Relaxed point defects in TiTa3C4 (Pm-3m)

Each is one defect in a periodic cell, named by the atoms that it adds and removes. Nearby atoms may have rearranged, and its site needn't be the most stable one. Unless it was free, the lattice is the bulk crystal's, which may come from another functional.

Cr in place of one Ti atom (C36CrTa27Ti8, net moment 1.8 μB), relaxed in PBEsol:
72
Lattice="0 -4.4085 -8.8171 -8.8171 0 4.4085 -4.4085 8.8171 0" pbc="T T T"
C -4.405 -4.407 -6.612
Ta -4.404 -2.207 -6.61
C -2.199 -2.204 -6.613
Ta -6.609 0.002 -6.612
C -4.405 0.004 -6.613
Ta -2.202 0.001 -6.615
C -6.608 2.207 -6.614
Ta -4.403 2.214 -6.619
Ta -6.6 4.41 -6.621
C -4.405 4.41 -6.635
Cr -8.814 -4.406 -4.407
C -8.813 -2.225 -4.407
Ta -6.616 -2.21 -4.409
C -4.407 -2.204 -4.408
Ta -2.197 -2.202 -4.408
C -11.018 0.002 -4.407
Ti -8.81 0.016 -4.4
C -6.61 -0.001 -4.408
Ti -4.409 0.005 -4.404
C -2.2 0.001 -4.405
Ta -11.027 2.216 -4.407
C -8.817 2.202 -4.408
Ta -6.604 2.207 -4.411
C -4.405 2.207 -4.41
C -11.04 4.41 -4.407
Ti -8.799 4.403 -4.404
C -6.613 4.411 -4.411
Ti -4.413 4.407 -4.393
Ta -8.813 -2.212 -2.213
C -6.611 -2.204 -2.204
Ta -4.405 -2.203 -2.203
C -8.814 -0.002 -2.199
Ta -6.61 -0.002 -2.207
C -4.402 0.001 -2.202
Ta -2.193 0 -2.196
C -11.02 2.207 -2.204
Ta -8.817 2.211 -2.204
C -6.61 2.206 -2.203
Ta -4.402 2.202 -2.202
C -2.198 2.205 -2.202
Ta -11.025 4.412 -2.21
C -8.816 4.411 -2.204
Ta -6.609 4.414 -2.198
C -4.405 4.414 -2.207
C -6.608 6.617 -2.202
Ta -4.406 6.624 -2.193
C -8.814 -2.202 0.001
Ti -8.806 0.006 -0.013
C -6.606 0.001 0.005
Ti -4.419 0.01 -0.003
C -2.177 0.002 0.001
Ta -11.018 2.206 0.001
C -8.814 2.206 0.004
Ta -6.614 2.206 0.005
C -4.402 2.21 0.002
Ta -2.192 2.197 0.001
C -11.019 4.411 -0.001
Ti -8.81 4.407 -0.002
C -6.609 4.413 0.002
Ti -4.409 4.396 -0.006
Ta -11.022 6.614 0.002
C -8.812 6.616 0.002
Ta -6.602 6.622 0.003
C -4.405 6.639 0.001
C -8.813 0.002 2.229
Ta -6.619 0.003 2.214
Ta -8.815 2.199 2.214
C -6.611 2.205 2.208
Ta -11.017 4.411 2.209
C -8.814 4.408 2.207
C -11.019 6.616 2.207
Ta -8.815 6.619 2.205
